Relaxed point defects in Ti3N2B2 (R-3m)

Each is one defect in a periodic cell, named by the atoms that it adds and removes. Nearby atoms may have rearranged, and its site needn't be the most stable one. Unless it was free, the lattice is the bulk crystal's, which may come from another functional.

Cu in place of one Ti atom (B24CuN24Ti35), relaxed in r2SCAN:
84
Lattice="-2.9944 3.4577 8.1795 5.9888 -1.7288 8.1795 0 10.373 0" pbc="T T T"
N -0.007 3.458 1.184
N 0.01 8.639 1.192
Ti 1.491 4.335 2.449
Ti 0.005 6.906 2.448
Ti 1.511 9.509 2.448
Ti 0.001 1.729 2.454
B 1.496 2.597 4.047
B 0.004 10.371 4.048
B 1.498 0.864 4.12
B -0.001 3.459 4.12
B 2.993 3.458 4.12
B -0.002 5.187 4.054
B 1.488 6.048 4.142
B -1.497 6.051 4.119
B 1.492 7.783 4.075
B 0.001 8.645 4.122
B 2.995 8.652 4.143
B -1.496 11.236 4.121
Ti 0.001 1.731 5.71
Ti 2.991 1.721 5.715
Ti -1.494 4.329 5.708
Ti 1.498 4.327 5.704
Ti -0.001 6.918 5.713
Ti -1.503 9.509 5.717
Ti 1.499 9.507 5.713
Ti 3 6.913 5.756
N 2.994 -0.001 6.986
N -1.494 2.591 6.985
N 1.491 2.596 6.985
N 4.475 2.584 6.974
N -0.003 5.207 6.976
N 2.994 5.182 6.994
N -1.501 7.778 6.984
N 1.495 7.784 6.989
N 4.515 7.771 6.978
N 0.002 10.374 6.984
Ti 4.48 0.862 8.18
Ti 5.97 3.438 8.161
Ti -0.005 3.486 8.161
Ti 2.984 3.459 8.178
Ti 4.507 6.042 8.184
Ti -1.502 6.064 8.183
Ti 1.493 6.062 8.189
Ti 3.02 8.635 8.165
Ti 0.007 8.674 8.207
Ti -1.467 11.221 8.212
Ti 1.469 11.226 8.212
Ti -2.99 13.82 8.181
N -1.545 9.483 9.313
N 1.541 9.484 9.316
N 0 12.156 9.315
N 2.986 1.723 9.369
N -1.493 4.329 9.362
N 1.493 4.326 9.363
N 4.489 4.316 9.363
N -0.002 6.926 9.371
N 3.001 6.916 9.363
N 4.495 9.504 9.364
Ti 1.485 2.592 10.627
Ti 4.489 2.592 10.638
Ti 0.001 5.189 10.641
Ti 2.994 5.187 10.639
Ti 1.503 7.793 10.631
Ti 4.495 7.779 10.642
Ti 2.988 10.359 10.628
Cu 0 10.371 10.963
B 4.49 0.862 12.227
B 0 3.458 12.235
B 2.991 3.455 12.226
B 4.494 6.049 12.227
B 1.496 6.054 12.226
B 2.997 8.642 12.237
B 2.995 1.727 12.299
B 1.495 4.322 12.299
B 2.995 6.916 12.3
B 0 8.638 12.255
B 1.506 9.504 12.324
B 1.504 11.239 12.251
Ti 1.504 2.588 13.884
Ti 2.989 5.185 13.879
Ti 1.494 7.775 13.883
Ti 2.998 10.375 13.891
N 2.992 3.459 15.169
N 2.997 8.639 15.166

Cu in place of one B atom (B23CuN24Ti36), relaxed in r2SCAN:
84
Lattice="-2.9944 3.4577 8.1795 5.9888 -1.7288 8.1795 0 10.373 0" pbc="T T T"
Ti 0.009 -0.003 0.013
N -0.001 3.467 1.186
N 0.001 8.638 1.195
Ti -0.001 1.785 2.415
Ti 1.544 9.477 2.415
Ti 1.504 4.327 2.464
Ti 0.002 6.897 2.464
B 1.629 0.939 4.141
B 1.515 2.618 4.053
B 0 3.457 4.126
B 3.007 3.472 4.126
B 0 5.182 4.053
B -1.504 6.033 4.125
B 1.504 6.032 4.124
B 1.51 7.751 4.053
B 0 8.493 4.141
B 2.994 8.644 4.125
Cu 0.001 10.373 4.058
Ti 3.021 1.743 5.72
Ti -1.507 4.323 5.715
Ti 1.502 4.324 5.715
Ti -0.001 6.885 5.718
Ti 2.992 6.907 5.714
Ti 0.001 1.78 5.756
Ti -1.542 9.483 5.756
Ti 1.545 9.483 5.755
N 3.001 0.002 6.989
N -1.503 2.6 6.993
N 1.503 2.599 6.99
N 4.494 2.594 6.993
N 0.003 5.184 6.993
N 2.994 5.186 6.992
N -1.5 7.771 6.99
N 1.5 7.771 6.99
N 4.489 7.781 6.998
N -0.001 10.372 6.972
Ti 4.48 0.853 8.179
Ti 5.98 3.441 8.19
Ti -0.002 3.474 8.186
Ti 2.987 3.455 8.175
Ti 4.506 6.047 8.181
Ti -1.491 6.052 8.181
Ti 1.51 6.065 8.185
Ti 3.004 8.649 8.186
Ti -0.001 8.65 8.16
Ti -1.501 11.232 8.165
Ti 1.48 11.239 8.17
N 2.992 1.733 9.365
N -1.492 4.326 9.376
N 1.503 4.323 9.367
N 4.488 4.319 9.367
N 0.002 6.921 9.366
N 2.987 6.91 9.366
N -1.494 9.506 9.363
N 1.492 9.509 9.363
N 4.488 9.512 9.376
N 0.01 12.096 9.362
Ti 1.505 2.594 10.644
Ti 4.488 2.6 10.645
Ti 0.017 5.195 10.643
Ti 2.993 5.179 10.641
Ti 1.488 7.782 10.642
Ti 4.44 7.752 10.597
Ti 0.002 10.367 10.643
Ti 2.975 10.385 10.646
B 4.474 0.89 12.234
B 0.031 3.459 12.232
B 2.994 3.458 12.234
B 4.478 6.023 12.233
B 1.501 6.053 12.233
B 0 8.644 12.233
B 2.962 8.647 12.232
B 1.492 11.239 12.234
B 2.983 1.744 12.303
B 1.517 4.325 12.304
B 2.994 6.917 12.306
B 1.478 9.512 12.303
B 4.361 9.584 12.319
Ti 1.505 2.597 13.895
Ti 2.997 5.181 13.896
Ti 1.492 7.785 13.896
Ti 2.97 10.39 13.898
N 2.994 3.457 15.175
N 2.985 8.642 15.168

Cu in place of one N atom (B24CuN23Ti36), relaxed in r2SCAN:
84
Lattice="-2.9944 3.4577 8.1795 5.9888 -1.7288 8.1795 0 10.373 0" pbc="T T T"
N 0.002 3.455 1.188
N -0.032 8.665 1.219
Ti -0.001 1.724 2.487
Ti 1.493 4.321 2.463
Ti -0.005 6.914 2.467
Ti 1.491 9.519 2.489
B 1.505 2.601 4.039
B -0.001 5.196 4.05
B 1.501 7.768 4.042
B 1.501 0.868 4.133
B 0 3.476 4.104
B 2.994 3.46 4.117
B -1.5 6.05 4.118
B 1.5 6.051 4.115
B 0 8.64 4.135
B -1.5 11.24 4.135
B 0 10.373 4.157
Ti 2.993 1.725 5.716
Ti 0 1.914 5.66
Ti -1.503 4.346 5.713
Ti 1.507 4.344 5.708
Ti 0.001 6.92 5.714
Ti 3.01 6.897 5.711
Ti -1.661 9.417 5.662
Ti 1.658 9.415 5.662
Cu -0.001 10.374 6.851
N 3.023 -0.008 6.993
N -1.505 2.62 6.994
N 1.502 2.62 6.991
N 4.489 2.59 6.993
N -0.001 5.191 6.996
N 2.994 5.186 6.987
N -1.518 7.762 6.99
N 1.518 7.761 6.991
N 4.497 7.778 6.997
Ti 4.497 0.858 8.174
Ti -0.001 3.444 8.178
Ti -2.989 3.463 8.179
Ti 2.989 3.463 8.171
Ti 4.489 6.046 8.172
Ti -1.508 6.055 8.175
Ti 1.498 6.051 8.165
Ti 2.988 8.646 8.176
Ti -2.987 8.655 8.174
Ti 1.594 0.912 8.28
Ti 0 8.54 8.282
Ti -1.583 11.296 8.289
N 3.027 1.747 9.394
N -1.501 4.32 9.372
N 1.498 4.321 9.368
N 4.491 4.326 9.369
N -0.002 6.877 9.393
N 2.994 6.915 9.367
N -1.506 9.505 9.383
N 1.508 9.503 9.384
N 4.494 9.509 9.373
N -0.002 12.113 9.383
Ti 1.502 2.598 10.644
Ti 4.499 2.602 10.632
Ti -0.002 5.176 10.635
Ti 2.992 5.182 10.642
Ti 1.499 7.775 10.642
Ti 0.002 10.371 10.626
Ti 3.003 10.368 10.648
Ti 4.486 7.789 10.656
B 4.485 0.874 12.219
B 0.012 3.461 12.221
B 2.995 3.457 12.224
B 1.488 6.045 12.226
B 4.487 6.041 12.218
B 0 8.644 12.226
B 2.984 8.645 12.221
B 1.506 11.232 12.229
B 2.994 1.73 12.298
B 1.5 4.321 12.297
B 2.977 6.904 12.283
B 1.495 9.508 12.296
B 0.017 12.091 12.283
Ti 1.52 2.588 13.892
Ti 2.979 5.168 13.887
Ti 1.471 7.775 13.888
Ti 2.997 10.372 13.898
N 2.994 3.456 15.167
N 2.968 8.636 15.171
